Relaxed crystal structures

Lu2CoAl3 (P63/mmc), relaxed in r2SCAN:
{"group": "P6_3/mmc", "cell": {"a": 5.376, "c": 8.493}, "sites": [["Lu", "4f", "1/3", "2/3", 0.0576], ["Co", "2a", 0, 0, 0], ["Al", "6h", 0.8361, 0.6722, 0.25]]}

MnCoGe (P63/mmc), relaxed in PBE:
{"group": "P6_3/mmc", "cell": {"a": 4.067, "c": 5.203}, "sites": [["Mn", "2a", 0, 0, 0], ["Co", "2d", "1/3", "2/3", 0.75], ["Ge", "2c", "1/3", "2/3", 0.25]]}

Co4H (P63/mmc), relaxed in r2SCAN:
{"group": "P6_3/mmc", "cell": {"a": 5.034, "c": 4.047}, "sites": [["Co", "2c", "1/3", "2/3", 0.25], ["Co", "6h", 0.8277, 0.6554, 0.25], ["H", "2a", 0, 0, 0]]}

YCo4Ni (P63/mmc), relaxed in r2SCAN:
{"group": "P6_3/mmc", "cell": {"a": 4.907, "c": 7.868}, "sites": [["Y", "2b", 0, 0, 0.25], ["Co", "2c", "1/3", "2/3", 0.25], ["Ni", "2d", "1/3", "2/3", 0.75], ["Co", "6g", 0.5, 0, 0]]}
